Relaxed structures from a DFT study of Al on C's site next to B on C's site in C (Fd-3m)

They can include metastable forms and reference structures, such as a clean host or a free molecule. Learned potentials proposed many of the starting structures, and made any amorphous part.

A periodic cell (AlBC254, charge +1, net moment 1 μB), relaxed in DD-r2SCAN (17.3% exact exchange):
256
Lattice="-7.0916 7.0916 7.0916 7.0916 -7.0916 7.0916 7.0916 7.0916 -7.0916" pbc="T T T"
C 7.092 7.088 -7.083
C 6.203 6.2 -6.197
C 7.089 5.318 -5.316
C 5.318 7.09 -5.314
C 6.204 4.43 -4.43
C 4.433 6.205 -4.43
C 6.203 7.978 -4.43
C 4.432 9.75 -4.432
C 3.548 3.547 -3.545
C 5.319 5.317 -3.545
C 3.548 7.094 -3.546
C 7.089 7.093 -3.546
C 5.317 8.864 -3.546
C 2.664 2.662 -2.656
C 4.433 4.432 -2.659
C 7.979 4.43 -2.663
C 2.664 6.212 -2.658
C 6.205 6.204 -2.661
C 4.432 7.979 -2.661
C 3.548 1.774 -1.772
C 5.318 3.543 -1.775
C 8.869 3.541 -1.777
C 1.781 3.551 -1.767
C 3.547 5.32 -1.775
C 7.092 5.314 -1.778
C 5.318 7.09 -1.777
C 3.543 8.865 -1.777
C 2.665 0.888 -0.88
C 6.204 0.888 -0.888
C 9.733 0.882 -0.866
C 13.292 0.878 -0.868
C 0.912 2.669 -0.855
C 4.433 2.659 -0.886
C 7.979 2.655 -0.889
C 11.527 2.65 -0.882
C 2.665 4.436 -0.882
C 6.207 4.425 -0.893
C 0.888 6.213 -0.883
C 4.43 6.205 -0.891
C 7.984 6.198 -0.898
C 2.652 7.98 -0.894
C 6.203 7.978 -0.894
C 0.885 13.295 -0.881
C 3.547 0.004 0
C 7.089 0.002 0
C 10.632 -0.008 0.013
C 1.783 1.772 0.014
C 5.319 1.773 -0.001
C 8.856 1.769 0.009
C 12.41 1.77 0.007
C 0.002 3.549 0.011
C 3.547 3.543 0.001
C 7.092 3.54 -0.004
C 1.771 5.319 0.001
C 5.311 5.306 -0.012
C 8.868 5.313 -0.005
C -0.002 7.094 0.002
C 3.534 7.092 -0.012
C 7.097 7.084 -0.02
C 1.758 8.866 -0.014
C 1.771 12.411 0.001
C 2.656 -0.879 0.884
C 6.203 -0.879 0.882
C 9.747 -0.889 0.894
C 0.887 0.886 0.893
C 4.433 0.889 0.887
C 7.973 0.887 0.891
C 11.521 0.882 0.893
C -0.886 2.659 0.893
C 2.664 2.66 0.894
C 6.205 2.657 0.885
C 9.751 2.655 0.887
C 0.888 4.436 0.895
C 4.43 4.427 0.887
C 7.984 4.42 0.88
C -0.886 6.21 0.892
C 2.656 6.205 0.887
C 6.217 6.175 0.857
C 0.883 7.98 0.886
C 4.411 7.982 0.863
C -0.888 9.747 0.889
C 2.633 9.757 0.86
C 0.881 11.525 0.886
C 3.513 8.882 1.736
C 3.54 -1.76 1.765
C 7.092 -1.765 1.769
C 10.639 -1.774 1.778
C 1.771 0.002 1.775
C 5.318 0.004 1.772
C 8.862 0.001 1.776
C -0.001 1.772 1.776
C 3.548 1.772 1.776
C 7.089 1.772 1.775
C 10.637 1.771 1.775
C -1.773 3.545 1.775
C 1.771 3.542 1.777
C 5.318 3.542 1.772
C 8.867 3.54 1.772
C -0.002 5.32 1.776
C 3.534 5.306 1.773
C 7.097 5.298 1.766
C -1.773 7.093 1.775
C 1.769 7.091 1.773
C 5.254 7.069 1.751
C -0.002 8.864 1.774
C -1.774 10.631 1.779
C 1.764 10.642 1.768
C 8.005 6.174 2.646
C 9.757 -2.653 2.662
C 2.642 -2.639 2.655
C 6.201 -2.641 2.652
C 0.881 -0.882 2.66
C 4.43 -0.88 2.656
C 7.978 -0.881 2.66
C 2.659 0.887 2.66
C 6.203 0.888 2.66
C 9.75 0.887 2.66
C 0.884 2.657 2.661
C 4.432 2.657 2.661
C 7.977 2.657 2.659
C -0.888 4.432 2.66
C 2.652 4.424 2.662
C 6.203 4.424 2.66
C 9.756 4.426 2.657
C -2.659 6.205 2.659
C 0.883 6.204 2.662
C 4.411 6.181 2.664
C -0.887 7.978 2.66
C 2.654 7.979 2.661
C -2.658 9.749 2.662
C 0.884 9.751 2.658
Al 5.412 8.75 3.432
C 7.115 -3.514 3.547
C 1.765 -1.765 3.543
C 5.318 -1.766 3.543
C 8.874 -1.76 3.545
C 3.545 0.001 3.545
C 7.09 0.003 3.545
C 1.772 1.772 3.546
C 5.317 1.772 3.546
C 8.863 1.772 3.545
C -3.545 3.543 3.545
C -0.005 3.542 3.546
C 3.543 3.541 3.547
C 7.091 3.541 3.546
C -1.774 5.319 3.545
C 1.758 5.304 3.548
C 5.316 5.308 3.549
C -3.544 7.091 3.546
C -0.002 7.092 3.545
C -1.773 8.864 3.546
C 1.771 8.863 3.545
C 0 10.636 3.545
C 8.874 5.307 3.553
C 3.513 7.054 3.564
C 7.109 7.067 3.612
C 4.435 -2.655 4.424
C 8.003 -2.628 4.443
C 2.66 -0.886 4.429
C 6.205 -0.881 4.432
C 0.886 0.886 4.43
C 4.432 0.886 4.431
C 7.975 0.888 4.43
C -0.89 2.658 4.43
C 2.658 2.657 4.432
C 6.202 2.657 4.432
C 9.749 2.659 4.43
C -2.661 4.433 4.429
C 0.878 4.426 4.432
C 4.428 4.424 4.437
C 7.976 4.426 4.435
C -4.429 6.206 4.433
C -0.888 6.208 4.429
C 2.633 6.178 4.438
C -2.658 7.981 4.43
C 0.884 7.976 4.433
C -0.886 9.749 4.431
C 2.665 9.743 4.425
C 6.199 6.177 4.459
C 6.35 -4.3 4.565
C 4.347 7.845 4.553
C 5.324 -3.535 5.331
C 3.548 -1.774 5.316
C 7.094 -1.762 5.323
C 1.776 -0.001 5.314
C 5.318 0.001 5.319
C 8.862 0.003 5.315
C -0.001 1.772 5.315
C 3.547 1.772 5.317
C 7.087 1.773 5.316
C -1.775 3.548 5.314
C 1.77 3.543 5.317
C 5.317 3.54 5.322
C 8.862 3.544 5.316
C -3.546 5.321 5.315
C -0.004 5.32 5.314
C 3.539 5.304 5.328
C 7.09 5.304 5.332
C -5.309 7.091 5.331
C -1.774 7.097 5.313
C 1.764 7.086 5.324
C 3.532 8.843 5.338
C 0 8.863 5.317
C 7.116 -5.318 5.351
C 5.297 7.04 5.37
C 2.664 -2.665 6.2
C 6.213 -2.637 6.228
C 4.434 -0.886 6.204
C 2.664 0.884 6.199
C 6.203 0.887 6.205
C -2.664 2.663 6.197
C 0.885 2.661 6.199
C 4.431 2.656 6.207
C 7.969 2.658 6.199
C -4.437 4.436 6.198
C -0.89 4.442 6.195
C 2.655 4.424 6.21
C 6.202 4.421 6.215
C -2.66 6.217 6.195
C 0.881 6.204 6.207
C 4.428 6.168 6.244
C 3.548 -3.55 7.091
C 5.318 -1.765 7.1
C 3.549 -0.001 7.089
C -1.776 1.775 7.082
C 1.782 1.779 7.08
C 5.318 1.771 7.093
C 3.546 3.542 7.095
C 7.088 3.541 7.094
C -3.553 3.554 7.078
C -0.002 3.558 7.077
C -1.777 5.339 7.072
C 1.771 5.319 7.093
C 5.315 5.298 7.113
C 0.913 0.872 7.948
C -2.663 4.471 7.942
C 4.434 -2.661 7.979
C 2.669 -0.894 7.971
C 4.433 0.885 7.978
C -0.892 2.685 7.951
C 2.662 2.66 7.979
C 0.885 4.437 7.976
C 4.432 4.421 7.99
C 0.017 1.838 8.84
C -1.795 3.597 8.814
C 3.549 -1.777 8.864
C 1.79 -0.008 8.858
C 3.547 1.772 8.865
C 1.782 3.557 8.864
B -0.568 0.569 9.435
C -2.745 2.779 9.618
C 2.664 0.886 9.751
C 0.907 2.679 9.752
C 1.778 1.774 10.639
C -3.56 3.564 10.617
C 0.907 0.887 11.544

A periodic cell (AlBC254), relaxed in DD-r2SCAN (17.3% exact exchange):
256
Lattice="-7.0916 7.0916 7.0916 7.0916 -7.0916 7.0916 7.0916 7.0916 -7.0916" pbc="T T T"
C 7.086 5.322 -5.32
C 6.202 4.433 -4.433
C 4.432 6.206 -4.432
C 3.547 3.546 -3.546
C 7.087 3.546 -3.546
C 5.318 5.319 -3.547
C 3.55 7.097 -3.545
C 2.661 2.662 -2.659
C 4.432 4.431 -2.662
C 7.972 4.431 -2.657
C 2.669 6.215 -2.661
C 6.204 6.204 -2.662
C 4.434 7.98 -2.661
C 9.726 2.655 -2.634
C 3.545 1.774 -1.774
C 7.086 1.772 -1.771
C 5.318 3.541 -1.778
C 8.851 3.545 -1.761
C 1.783 3.553 -1.768
C 3.549 5.318 -1.776
C 7.089 5.316 -1.776
C 1.774 7.096 -1.774
C 5.319 7.09 -1.777
C 3.544 8.865 -1.776
C 10.59 1.751 -1.728
C 2.657 0.89 -0.888
C 6.201 0.886 -0.885
C 9.716 0.885 -0.852
C 0.903 2.662 -0.868
C 4.431 2.658 -0.887
C 7.967 2.657 -0.878
C 2.664 4.434 -0.884
C 6.202 4.422 -0.896
C 0.889 6.213 -0.883
C 4.433 6.197 -0.896
C 2.659 7.976 -0.891
C 3.543 0.004 -0.003
C 7.087 0.001 0.003
C 10.629 -0.004 0.011
C 1.78 1.777 0.009
C 5.316 1.773 0
C 8.845 1.77 0.019
C 3.547 3.544 0.001
C 7.087 3.542 0.001
C 0.003 3.553 0.011
C 1.773 5.319 0.002
C 5.321 5.3 -0.018
C -0.002 7.096 0.003
C 3.546 7.08 -0.012
C 1.761 8.859 -0.01
C 2.653 -0.877 0.881
C 6.206 -0.881 0.888
C 9.748 -0.888 0.893
C 13.292 -0.885 0.886
C 0.883 0.89 0.886
C 4.43 0.888 0.886
C 7.967 0.888 0.898
C 11.52 0.886 0.89
C -0.888 2.662 0.89
C 2.663 2.659 0.891
C 6.201 2.658 0.889
C 9.746 2.659 0.892
C 0.887 4.434 0.893
C 4.432 4.427 0.883
C 7.978 4.426 0.885
C -0.889 6.215 0.898
C 2.658 6.201 0.886
C 6.205 6.171 0.853
C 0.88 7.976 0.888
C 4.436 7.953 0.863
C 2.632 9.759 0.861
C 0.876 11.53 0.881
C 5.339 7.047 1.727
C 3.54 -1.757 1.768
C 7.102 -1.761 1.774
C 10.638 -1.774 1.775
C 1.768 0.004 1.772
C 5.317 0.003 1.773
C 8.864 0.004 1.777
C 12.408 0.001 1.773
C -0.002 1.774 1.773
C 3.546 1.774 1.775
C 7.085 1.773 1.778
C 10.636 1.774 1.775
C -1.775 3.546 1.775
C 1.773 3.544 1.775
C 5.317 3.544 1.773
C 8.864 3.544 1.775
C -0.005 5.318 1.777
C 3.544 5.313 1.772
C 7.095 5.308 1.766
C -1.774 7.097 1.778
C 1.759 7.08 1.774
C 3.525 8.799 1.754
C -0.004 8.865 1.773
C -1.775 10.636 1.775
C 1.756 10.643 1.768
C 9.755 -2.656 2.661
C 2.632 -2.633 2.651
C 6.229 -2.636 2.664
C 0.88 -0.881 2.658
C 4.432 -0.881 2.661
C 7.985 -0.877 2.662
C -0.889 0.887 2.659
C 2.658 0.888 2.659
C 6.203 0.889 2.662
C 9.752 0.889 2.661
C -2.66 2.659 2.66
C 0.884 2.658 2.66
C 4.432 2.659 2.66
C 7.976 2.66 2.661
C -0.891 4.431 2.661
C 2.655 4.427 2.661
C 6.204 4.429 2.657
C -2.661 6.206 2.661
C 0.876 6.197 2.662
C 4.43 6.195 2.658
C -0.89 7.98 2.662
C 2.635 7.953 2.664
C 0.879 9.75 2.661
C -2.66 9.75 2.66
C 5.32 -1.765 3.549
C 8.882 -1.754 3.549
C -0.003 0.002 3.545
C 3.544 0.003 3.546
C 7.092 0.005 3.547
C -1.774 1.773 3.545
C 1.772 1.773 3.545
C 5.318 1.774 3.546
C 8.863 1.774 3.546
C -3.545 3.544 3.545
C -0.006 3.541 3.546
C 3.544 3.544 3.545
C 7.089 3.546 3.545
C -1.776 5.319 3.546
C 1.753 5.3 3.549
C 5.315 5.316 3.544
C -0.006 7.09 3.547
C -1.775 8.864 3.546
C 1.764 8.862 3.549
C 3.525 -3.526 3.612
C 7.135 -3.499 3.568
C 1.761 -1.763 3.552
C 3.498 7.047 3.568
C 8.011 -2.626 4.434
C 2.659 -0.881 4.434
C 6.208 -0.879 4.437
C 0.886 0.886 4.43
C 4.434 0.889 4.431
C 7.978 0.889 4.433
C -0.889 2.657 4.43
C 2.66 2.658 4.43
C 6.203 2.66 4.432
C 9.749 2.66 4.431
C -2.661 4.433 4.431
C 0.876 4.422 4.431
C 4.429 4.429 4.433
C 7.975 4.433 4.429
C -0.891 6.204 4.433
C 2.625 6.171 4.434
C 6.196 6.209 4.424
C -2.662 7.979 4.432
C 0.878 7.974 4.437
C -0.89 9.748 4.431
C 6.307 -4.284 4.536
C 4.435 -2.636 4.457
C 4.283 7.875 4.536
C 7.106 -5.294 5.335
C 3.546 -1.761 5.33
C 7.098 -1.759 5.327
C 1.774 0.001 5.315
C 5.319 0.005 5.321
C 0.001 1.772 5.315
C 3.55 1.773 5.314
C 7.088 1.774 5.317
C -1.775 3.546 5.316
C 1.772 3.542 5.315
C 5.317 3.546 5.318
C 8.86 3.547 5.315
C -3.548 5.322 5.315
C -0.005 5.316 5.318
C 3.537 5.308 5.323
C 7.085 5.323 5.314
C -1.775 7.094 5.317
C 1.757 7.084 5.327
C 5.293 7.076 5.335
C 5.339 -3.499 5.363
C 6.196 -6.197 6.202
C 4.43 -4.431 6.216
C 2.658 -2.659 6.21
C 6.205 -2.626 6.24
C 0.889 -0.89 6.198
C 4.433 -0.877 6.214
C -0.884 0.883 6.198
C 2.669 0.888 6.196
C 6.204 0.889 6.206
C -2.659 2.658 6.2
C 0.894 2.657 6.196
C 4.432 2.66 6.204
C 7.971 2.662 6.2
C -4.439 4.438 6.197
C -0.886 4.431 6.201
C 2.657 4.426 6.207
C 6.201 4.433 6.204
C -2.663 6.211 6.2
C 0.878 6.202 6.209
C 4.428 6.187 6.223
C 7.085 -7.086 7.088
C 5.315 -5.316 7.095
C 3.544 -3.545 7.098
C 1.773 -1.774 7.092
C 5.321 -1.754 7.111
C 0.007 -0.008 7.078
C 3.549 0.004 7.092
C -1.772 1.77 7.084
C 1.791 1.77 7.074
C 5.318 1.774 7.092
C 0.01 3.545 7.08
C 3.546 3.544 7.093
C 7.086 3.547 7.088
C -3.552 3.551 7.076
C -5.325 5.324 7.087
C -1.768 5.329 7.082
C 1.772 5.317 7.093
C 5.313 5.31 7.1
C 0.919 0.885 7.945
C 4.432 -2.656 7.984
C 2.664 -0.888 7.977
C 4.432 0.889 7.98
C -0.863 2.655 7.955
C 2.664 2.659 7.975
C 6.202 2.66 7.978
C 0.89 4.433 7.978
C 4.432 4.428 7.983
C -2.669 4.458 7.953
C 0.043 1.751 8.819
C -1.709 3.565 8.845
C 3.547 -1.774 8.866
C 1.783 -0.004 8.858
C 3.547 1.774 8.865
C 1.777 3.547 8.864
B -2.952 2.951 9.46
C -0.784 0.783 9.603
C 0.903 -0.904 9.748
C 2.661 0.886 9.749
C 0.896 2.661 9.75
C 2.663 -2.664 9.752
C 1.78 -1.781 10.634
C 0.015 -0.016 10.613
C 3.545 0.001 10.637
Al -1.836 1.835 10.576
C 1.775 1.775 10.635
C 2.657 -0.885 11.521
C 0.882 0.895 11.516
C 1.767 0.005 12.406
C 0.879 -0.881 13.291

A periodic cell (AlBC254, charge -1, net moment 1 μB), relaxed in DD-r2SCAN (17.3% exact exchange):
256
Lattice="-7.0916 7.0916 7.0916 7.0916 -7.0916 7.0916 7.0916 7.0916 -7.0916" pbc="T T T"
C 7.087 5.322 -5.319
C 5.317 7.092 -5.318
C 6.203 4.432 -4.432
C 4.432 6.206 -4.432
C 3.547 3.546 -3.546
C 7.088 3.546 -3.546
C 5.317 5.319 -3.547
C 3.549 7.097 -3.545
C 2.662 2.661 -2.658
C 4.432 4.431 -2.662
C 7.971 4.434 -2.659
C 2.668 6.214 -2.661
C 6.203 6.206 -2.661
C 4.433 7.98 -2.661
C 9.73 2.662 -2.642
C 3.545 1.774 -1.773
C 7.087 1.772 -1.772
C 5.318 3.541 -1.778
C 8.852 3.544 -1.764
C 1.783 3.553 -1.768
C 3.548 5.319 -1.776
C 7.088 5.317 -1.776
C 1.774 7.095 -1.774
C 5.318 7.091 -1.776
C 3.544 8.865 -1.775
C 10.594 1.753 -1.733
C 2.659 0.889 -0.885
C 6.202 0.888 -0.887
C 9.718 0.888 -0.854
C 0.91 2.66 -0.861
C 4.431 2.658 -0.887
C 7.968 2.658 -0.879
C 2.664 4.434 -0.884
C 6.202 4.423 -0.895
C 0.888 6.212 -0.884
C 4.432 6.198 -0.895
C 2.656 7.978 -0.892
C 3.544 0.003 -0.003
C 7.087 0.002 0.003
C 10.629 -0.005 0.012
C 1.784 1.777 0.013
C 5.316 1.773 0
C 8.845 1.77 0.018
C 3.547 3.545 0.002
C 7.086 3.542 0
C 0.003 3.553 0.012
C 1.773 5.319 0.002
C 5.32 5.301 -0.018
C -0.003 7.095 0.003
C 3.546 7.083 -0.011
C 1.754 8.865 -0.017
C 2.656 -0.882 0.885
C 6.204 -0.881 0.885
C 9.748 -0.888 0.893
C 13.293 -0.887 0.888
C 0.886 0.889 0.888
C 4.431 0.888 0.887
C 7.968 0.889 0.896
C 11.521 0.886 0.89
C -0.887 2.661 0.89
C 2.665 2.658 0.894
C 6.201 2.658 0.888
C 9.747 2.658 0.891
C 0.887 4.434 0.893
C 4.432 4.428 0.884
C 7.978 4.426 0.885
C -0.89 6.214 0.896
C 2.657 6.203 0.886
C 6.203 6.173 0.855
C 0.879 7.978 0.885
C 4.428 7.961 0.868
C 2.631 9.741 0.86
C 0.881 11.526 0.885
C 5.338 7.052 1.731
C 3.501 8.824 1.73
C 3.542 -1.764 1.771
C 7.099 -1.761 1.775
C 10.637 -1.774 1.776
C 1.769 0.003 1.773
C 5.317 0.002 1.773
C 8.863 0.004 1.777
C -0.002 1.774 1.774
C 3.547 1.774 1.776
C 7.085 1.773 1.778
C 10.636 1.773 1.775
C -1.775 3.546 1.775
C 1.773 3.545 1.776
C 5.317 3.544 1.773
C 8.865 3.543 1.774
C -0.005 5.319 1.777
C 3.544 5.315 1.773
C 7.095 5.307 1.766
C -1.774 7.097 1.778
C 1.76 7.083 1.775
C -0.004 8.865 1.773
C -1.775 10.634 1.776
C 1.762 10.64 1.771
C 9.754 -2.657 2.661
C 2.631 -2.632 2.67
C 6.221 -2.64 2.657
C 0.876 -0.877 2.66
C 4.431 -0.883 2.66
C 7.984 -0.877 2.661
C -0.89 0.889 2.66
C 2.658 0.888 2.66
C 6.202 0.888 2.661
C 9.751 0.889 2.661
C -2.66 2.659 2.661
C 0.884 2.658 2.66
C 4.432 2.658 2.66
C 7.976 2.659 2.661
C -0.891 4.431 2.661
C 2.655 4.428 2.661
C 6.204 4.429 2.658
C -2.66 6.206 2.661
C 0.876 6.198 2.661
C 4.43 6.197 2.659
C -0.89 7.98 2.661
C 2.639 7.961 2.657
C -2.66 9.75 2.66
C 0.881 9.751 2.66
C 1.754 -1.755 3.546
C 5.319 -1.768 3.547
C 8.881 -1.755 3.549
C -0.006 0.005 3.544
C 3.544 0.002 3.546
C 7.091 0.004 3.547
C -1.775 1.773 3.546
C 1.772 1.773 3.545
C 5.317 1.773 3.546
C 8.863 1.774 3.546
C -3.544 3.543 3.545
C -0.006 3.541 3.546
C 3.544 3.544 3.546
C 7.09 3.545 3.545
C -1.775 5.319 3.546
C 1.754 5.301 3.549
C 5.316 5.315 3.545
C -3.546 7.092 3.545
C -0.005 7.091 3.547
C -1.775 8.865 3.546
C 1.767 8.863 3.547
C 3.501 -3.502 3.587
C 7.13 -3.503 3.566
C 3.502 7.052 3.566
C 4.428 -2.64 4.45
C 8.009 -2.628 4.431
C 2.656 -0.881 4.433
C 6.206 -0.881 4.435
C 0.885 0.888 4.43
C 4.433 0.888 4.431
C 7.976 0.889 4.431
C -0.89 2.658 4.431
C 2.66 2.658 4.43
C 6.202 2.659 4.43
C 9.75 2.66 4.432
C -2.661 4.432 4.432
C 0.876 4.423 4.43
C 4.429 4.429 4.433
C 7.977 4.431 4.43
C -0.89 6.206 4.431
C 2.626 6.173 4.431
C 6.199 6.203 4.428
C -2.661 7.98 4.43
C 0.88 7.976 4.435
C -0.89 9.749 4.431
C 6.325 -4.289 4.554
C 4.288 7.857 4.554
C 7.117 -5.294 5.345
C 3.546 -1.761 5.328
C 7.097 -1.76 5.325
C 1.774 0.002 5.315
C 5.318 0.004 5.32
C 0 1.772 5.315
C 3.549 1.773 5.314
C 7.086 1.775 5.314
C -1.775 3.546 5.317
C 1.772 3.542 5.315
C 5.317 3.545 5.318
C 8.86 3.546 5.316
C -3.547 5.322 5.316
C -0.005 5.317 5.317
C 3.538 5.307 5.324
C 7.087 5.32 5.316
C -1.776 7.096 5.314
C 1.758 7.085 5.325
C 5.292 7.065 5.345
C 5.338 -3.503 5.358
C 6.199 -6.2 6.207
C 4.43 -4.432 6.214
C 2.657 -2.659 6.208
C 6.203 -2.628 6.238
C 0.888 -0.889 6.199
C 4.432 -0.877 6.213
C -0.886 0.885 6.2
C 2.668 0.889 6.197
C 6.203 0.889 6.205
C -2.661 2.659 6.202
C 0.892 2.658 6.196
C 4.432 2.659 6.205
C 7.967 2.659 6.196
C -4.435 4.434 6.201
C -0.887 4.434 6.2
C 2.656 4.426 6.207
C 6.202 4.431 6.206
C -2.66 6.215 6.196
C 0.878 6.203 6.208
C 4.43 6.18 6.23
C 7.087 -7.089 7.091
C 5.316 -5.317 7.095
C 3.544 -3.545 7.096
C 1.773 -1.774 7.091
C 5.32 -1.755 7.11
C 0.005 -0.006 7.079
C 3.548 0.004 7.092
C -1.773 1.772 7.087
C 1.789 1.77 7.074
C 5.317 1.774 7.092
C -3.549 3.548 7.083
C 0.008 3.544 7.08
C 3.546 3.543 7.094
C 7.087 3.546 7.089
C -5.322 5.321 7.09
C -1.775 5.336 7.074
C 1.771 5.317 7.093
C 5.314 5.306 7.105
C 0.917 0.888 7.947
C 4.432 -2.657 7.983
C 2.664 -0.888 7.977
C 4.432 0.889 7.98
C -0.871 2.662 7.959
C 2.663 2.658 7.976
C 6.203 2.66 7.978
C 0.888 4.433 7.978
C 4.432 4.425 7.985
C -2.65 4.46 7.951
C 0.038 1.753 8.822
C -1.733 3.59 8.821
C 3.547 -1.774 8.866
C 1.783 -0.005 8.858
C 3.547 1.773 8.865
C 1.775 3.546 8.864
C -0.767 0.766 9.608
B -2.86 2.859 9.552
C 2.662 0.886 9.749
C 2.665 -2.666 9.752
C 0.91 -0.911 9.751
C 0.894 2.66 9.751
C 1.784 -1.785 10.634
C 0.025 -0.026 10.613
Al -1.792 1.791 10.62
C 1.775 1.775 10.636
C 2.659 -0.887 11.522
C 0.887 0.891 11.52
C 1.77 0.003 12.408
C 0.882 -0.884 13.294
